Relaxed structures: monolayer MoSi2N4 on Rh(111)

The learned potential PET-MAD placed the sheet on the contact. DFT then relaxed the sheet and the contact's outer planes.

The sheet on a slab of the contact (Mo16N64Rh76Si32), relaxed in r2SCAN+rVV10:
188
Lattice="11.5571 0 0 -5.7786 10.0088 0 0 0 30.0515" pbc="T T F"
Rh 0 0 6.699
Rh 4.562 0.527 6.699
Rh 9.124 1.054 6.699
Rh 2.129 1.58 6.699
Rh 6.691 2.107 6.699
Rh -0.304 2.634 6.699
Rh 4.258 3.161 6.699
Rh 8.82 3.687 6.699
Rh 1.825 4.214 6.699
Rh 6.387 4.741 6.699
Rh -0.608 5.268 6.699
Rh 3.954 5.795 6.699
Rh -3.041 6.321 6.699
Rh 1.521 6.848 6.699
Rh 6.083 7.375 6.699
Rh -0.912 7.902 6.699
Rh 3.65 8.428 6.699
Rh -3.346 8.955 6.699
Rh 1.216 9.482 6.699
Rh 3.041 0.351 8.869
Rh 7.603 0.878 8.869
Rh 0.608 1.405 8.869
Rh 5.17 1.931 8.869
Rh 9.732 2.458 8.869
Rh 2.737 2.985 8.869
Rh 7.299 3.512 8.869
Rh 0.304 4.039 8.869
Rh 4.866 4.565 8.869
Rh -2.129 5.092 8.869
Rh 2.433 5.619 8.869
Rh 6.995 6.146 8.869
Rh 0 6.673 8.869
Rh 4.562 7.199 8.869
Rh -2.433 7.726 8.869
Rh 2.129 8.253 8.869
Rh -4.866 8.78 8.869
Rh -0.304 9.306 8.869
Rh 4.258 9.833 8.869
Rh 1.521 0.176 11.024
Rh 6.083 0.702 11.024
Rh 10.645 1.229 11.024
Rh 3.65 1.756 11.024
Rh 8.212 2.283 11.024
Rh 1.216 2.809 11.024
Rh 5.779 3.336 11.024
Rh -1.217 3.863 11.024
Rh 3.346 4.39 11.024
Rh 7.907 4.917 11.024
Rh 0.912 5.443 11.024
Rh 5.474 5.97 11.024
Rh -1.521 6.497 11.024
Rh 3.041 7.024 11.024
Rh -3.954 7.551 11.024
Rh 0.608 8.077 11.024
Rh 5.17 8.604 11.024
Rh -1.825 9.131 11.024
Rh 2.737 9.658 11.024
Rh -0.002 0.001 13.188
Rh 4.558 0.52 13.221
Rh 9.127 1.052 13.185
Rh 2.13 1.581 13.187
Rh 6.684 2.112 13.195
Rh -0.296 2.634 13.222
Rh 4.255 3.159 13.186
Rh 8.819 3.679 13.195
Rh 1.824 4.221 13.194
Rh 6.394 4.744 13.194
Rh -0.619 5.268 13.206
Rh 3.958 5.786 13.203
Rh -3.042 6.324 13.185
Rh 1.52 6.848 13.185
Rh 6.079 7.382 13.22
Rh -0.906 7.899 13.194
Rh 3.643 8.424 13.195
Rh -3.346 8.953 13.188
Rh 1.221 9.49 13.202
N 1.537 0.186 16.279
N 4.427 0.189 16.262
N 7.315 0.183 16.27
N 10.206 0.187 16.277
N 0.09 2.688 16.262
N 2.982 2.688 16.276
N 5.873 2.687 16.274
N 8.76 2.691 16.274
N -1.349 5.191 16.269
N 1.538 5.189 16.274
N 4.424 5.193 16.27
N 7.314 5.189 16.274
N -2.797 7.693 16.276
N 0.091 7.693 16.274
N 2.983 7.694 16.274
N 5.873 7.691 16.262
Si 0.092 1.02 16.76
Si 2.982 1.02 16.76
Si 5.872 1.02 16.759
Si 8.76 1.02 16.759
Si -1.352 3.523 16.758
Si 1.537 3.521 16.759
Si 4.427 3.523 16.759
Si 7.316 3.522 16.762
Si -2.796 6.024 16.759
Si 0.094 6.025 16.76
Si 2.982 6.025 16.76
Si 5.871 6.024 16.759
Si -4.241 8.526 16.76
Si -1.353 8.528 16.758
Si 1.537 8.526 16.761
Si 4.428 8.527 16.759
N 0.093 1.022 18.494
N 2.984 1.019 18.494
N 5.871 1.019 18.493
N 8.759 1.02 18.493
N -1.351 3.523 18.492
N 1.535 3.521 18.493
N 4.427 3.523 18.493
N 7.316 3.522 18.496
N -2.796 6.023 18.493
N 0.093 6.025 18.494
N 2.982 6.025 18.494
N 5.87 6.026 18.493
N -4.243 8.526 18.494
N -1.352 8.529 18.493
N 1.537 8.526 18.494
N 4.429 8.526 18.493
Mo 1.538 1.854 19.738
Mo 4.427 1.855 19.738
Mo 7.316 1.854 19.739
Mo 10.205 1.855 19.738
Mo 0.093 4.357 19.739
Mo 2.982 4.356 19.738
Mo 5.871 4.357 19.739
Mo 8.761 4.356 19.739
Mo -1.352 6.859 19.738
Mo 1.537 6.859 19.739
Mo 4.427 6.859 19.739
Mo 7.316 6.858 19.738
Mo -2.797 9.361 19.738
Mo 0.093 9.361 19.739
Mo 2.982 9.361 19.738
Mo 5.871 9.361 19.739
N 0.093 1.021 20.983
N 2.982 1.02 20.983
N 5.871 1.02 20.983
N 8.76 1.02 20.983
N -1.352 3.522 20.983
N 1.537 3.522 20.983
N 4.426 3.523 20.983
N 7.316 3.523 20.983
N -2.796 6.025 20.983
N 0.092 6.025 20.983
N 2.982 6.024 20.983
N 5.871 6.025 20.983
N -4.241 8.527 20.983
N -1.352 8.527 20.983
N 1.538 8.527 20.983
N 4.427 8.527 20.983
Si 0.093 1.021 22.717
Si 2.982 1.02 22.717
Si 5.871 1.02 22.718
Si 8.761 1.02 22.717
Si -1.352 3.523 22.717
Si 1.537 3.523 22.717
Si 4.427 3.523 22.717
Si 7.316 3.523 22.718
Si -2.797 6.025 22.717
Si 0.093 6.025 22.717
Si 2.982 6.025 22.717
Si 5.871 6.025 22.718
Si -4.241 8.527 22.717
Si -1.352 8.527 22.717
Si 1.537 8.527 22.717
Si 4.427 8.527 22.717
N 1.537 0.186 23.213
N 4.427 0.186 23.214
N 7.316 0.186 23.214
N 10.205 0.186 23.214
N 0.093 2.689 23.214
N 2.982 2.689 23.214
N 5.871 2.689 23.214
N 8.761 2.688 23.214
N -1.352 5.191 23.214
N 1.537 5.191 23.214
N 4.427 5.191 23.214
N 7.316 5.191 23.214
N -2.797 7.693 23.213
N 0.093 7.693 23.214
N 2.982 7.693 23.214
N 5.871 7.693 23.214

The sheet on a slab of the contact (Mo16N64Rh95Si32), relaxed in r2SCAN+rVV10:
207
Lattice="11.5571 0 0 -5.7786 10.0088 0 0 0 32.2633" pbc="T T F"
Rh 1.521 0.176 6.729
Rh 6.083 0.702 6.729
Rh 10.645 1.229 6.729
Rh 3.65 1.756 6.729
Rh 8.212 2.283 6.729
Rh 1.216 2.809 6.729
Rh 5.779 3.336 6.729
Rh -1.217 3.863 6.729
Rh 3.346 4.39 6.729
Rh 7.907 4.917 6.729
Rh 0.912 5.443 6.729
Rh 5.474 5.97 6.729
Rh -1.521 6.497 6.729
Rh 3.041 7.024 6.729
Rh -3.954 7.551 6.729
Rh 0.608 8.077 6.729
Rh 5.17 8.604 6.729
Rh -1.825 9.131 6.729
Rh 2.737 9.658 6.729
Rh 0 0 8.892
Rh 4.562 0.527 8.892
Rh 9.124 1.054 8.892
Rh 2.129 1.58 8.892
Rh 6.691 2.107 8.892
Rh -0.304 2.634 8.892
Rh 4.258 3.161 8.892
Rh 8.82 3.687 8.892
Rh 1.825 4.214 8.892
Rh 6.387 4.741 8.892
Rh -0.608 5.268 8.892
Rh 3.954 5.795 8.892
Rh -3.041 6.321 8.892
Rh 1.521 6.848 8.892
Rh 6.083 7.375 8.892
Rh -0.912 7.902 8.892
Rh 3.65 8.428 8.892
Rh -3.346 8.955 8.892
Rh 1.216 9.482 8.892
Rh 3.041 0.351 11.091
Rh 7.603 0.878 11.091
Rh 0.608 1.405 11.091
Rh 5.17 1.931 11.091
Rh 9.732 2.458 11.091
Rh 2.737 2.985 11.091
Rh 7.299 3.512 11.091
Rh 0.304 4.039 11.091
Rh 4.866 4.565 11.091
Rh -2.129 5.092 11.091
Rh 2.433 5.619 11.091
Rh 6.995 6.146 11.091
Rh 0 6.673 11.091
Rh 4.562 7.199 11.091
Rh -2.433 7.726 11.091
Rh 2.129 8.253 11.091
Rh -4.866 8.78 11.091
Rh -0.304 9.306 11.091
Rh 4.258 9.833 11.091
Rh 1.521 0.176 13.284
Rh 6.083 0.702 13.284
Rh 10.645 1.229 13.284
Rh 3.65 1.756 13.284
Rh 8.212 2.283 13.284
Rh 1.216 2.809 13.284
Rh 5.779 3.336 13.284
Rh -1.217 3.863 13.284
Rh 3.346 4.39 13.284
Rh 7.907 4.917 13.284
Rh 0.912 5.443 13.284
Rh 5.474 5.97 13.284
Rh -1.521 6.497 13.284
Rh 3.041 7.024 13.284
Rh -3.954 7.551 13.284
Rh 0.608 8.077 13.284
Rh 5.17 8.604 13.284
Rh -1.825 9.131 13.284
Rh 2.737 9.658 13.284
Rh 4.563 0.528 15.44
Rh 9.125 1.053 15.437
Rh 4.258 3.159 15.441
Rh 1.825 4.215 15.441
Rh -0.606 5.266 15.44
Rh 3.956 5.794 15.441
Rh -3.046 6.326 15.449
Rh 6.081 7.373 15.44
Rh -0.914 7.894 15.45
Rh 3.65 8.435 15.45
Rh -3.338 8.956 15.449
Rh 2.127 1.586 15.472
Rh 6.697 2.103 15.451
Rh -0.31 2.63 15.45
Rh 8.824 3.693 15.455
Rh 6.383 4.735 15.476
Rh 1.528 6.847 15.473
Rh 1.21 9.482 15.455
Rh -5.774 10.001 15.46
N -0.997 1.89 18.506
N 1.894 1.886 18.494
N 4.78 1.888 18.51
N 7.668 1.888 18.506
N -2.444 4.387 18.503
N 0.447 4.391 18.51
N 3.336 4.39 18.512
N 6.226 4.393 18.494
N -3.885 6.891 18.507
N -0.998 6.896 18.507
N 1.888 6.892 18.493
N 4.781 6.892 18.51
N -5.335 9.398 18.501
N -2.445 9.393 18.507
N 0.45 9.395 18.503
N 3.337 9.393 18.507
Si 1.89 0.22 18.991
Si 4.781 0.219 18.991
Si 7.671 0.22 18.993
Si 10.558 0.221 18.993
Si 0.448 2.722 18.99
Si 3.336 2.722 18.993
Si 6.224 2.723 18.99
Si 9.114 2.722 18.993
Si -0.999 5.225 18.991
Si 1.891 5.225 18.993
Si 4.781 5.224 18.993
Si 7.671 5.224 18.992
Si -2.443 7.727 18.995
Si 0.447 7.727 18.991
Si 3.335 7.725 18.99
Si 6.226 7.727 18.99
N 1.89 0.221 20.726
N 4.781 0.218 20.726
N 7.671 0.22 20.727
N 10.558 0.221 20.727
N 0.449 2.721 20.725
N 3.334 2.721 20.727
N 6.225 2.725 20.725
N 9.114 2.721 20.727
N -0.999 5.225 20.726
N 1.891 5.226 20.727
N 4.782 5.223 20.727
N 7.669 5.223 20.726
N -2.443 7.726 20.729
N 0.448 7.726 20.726
N 3.333 7.725 20.725
N 6.226 7.728 20.725
Mo 0.446 1.054 21.971
Mo 3.335 1.053 21.971
Mo 6.225 1.054 21.97
Mo 9.114 1.054 21.972
Mo -0.998 3.556 21.97
Mo 1.891 3.556 21.971
Mo 4.78 3.556 21.971
Mo 7.669 3.556 21.971
Mo -2.443 6.058 21.971
Mo 0.446 6.058 21.971
Mo 3.336 6.058 21.971
Mo 6.225 6.058 21.971
Mo -3.888 8.561 21.971
Mo -0.998 8.56 21.971
Mo 1.891 8.56 21.971
Mo 4.78 8.56 21.97
N 1.891 0.22 23.215
N 4.78 0.22 23.215
N 7.669 0.22 23.215
N 10.559 0.219 23.215
N 0.446 2.722 23.215
N 3.335 2.721 23.215
N 6.225 2.722 23.215
N 9.114 2.722 23.215
N -0.998 5.224 23.215
N 1.891 5.224 23.215
N 4.781 5.224 23.215
N 7.669 5.224 23.215
N -2.443 7.726 23.216
N 0.446 7.726 23.215
N 3.336 7.726 23.215
N 6.225 7.726 23.215
Si 1.891 0.219 24.95
Si 4.78 0.219 24.95
Si 7.669 0.219 24.95
Si 10.559 0.219 24.95
Si 0.446 2.722 24.95
Si 3.335 2.721 24.95
Si 6.225 2.722 24.95
Si 9.114 2.722 24.95
Si -0.998 5.224 24.95
Si 1.891 5.224 24.95
Si 4.78 5.224 24.95
Si 7.669 5.224 24.95
Si 0.446 7.726 24.95
Si 3.336 7.726 24.95
Si 6.225 7.726 24.949
Si -2.443 7.726 24.95
N -0.998 1.887 25.446
N 1.891 1.887 25.446
N 4.78 1.887 25.446
N 7.669 1.888 25.446
N -2.443 4.39 25.446
N 0.446 4.39 25.446
N 3.336 4.39 25.446
N 6.225 4.39 25.446
N -3.888 6.892 25.446
N -0.998 6.892 25.446
N 1.891 6.892 25.446
N 4.78 6.892 25.446
N -5.332 9.394 25.446
N -2.443 9.394 25.446
N 0.446 9.394 25.446
N 3.336 9.394 25.446
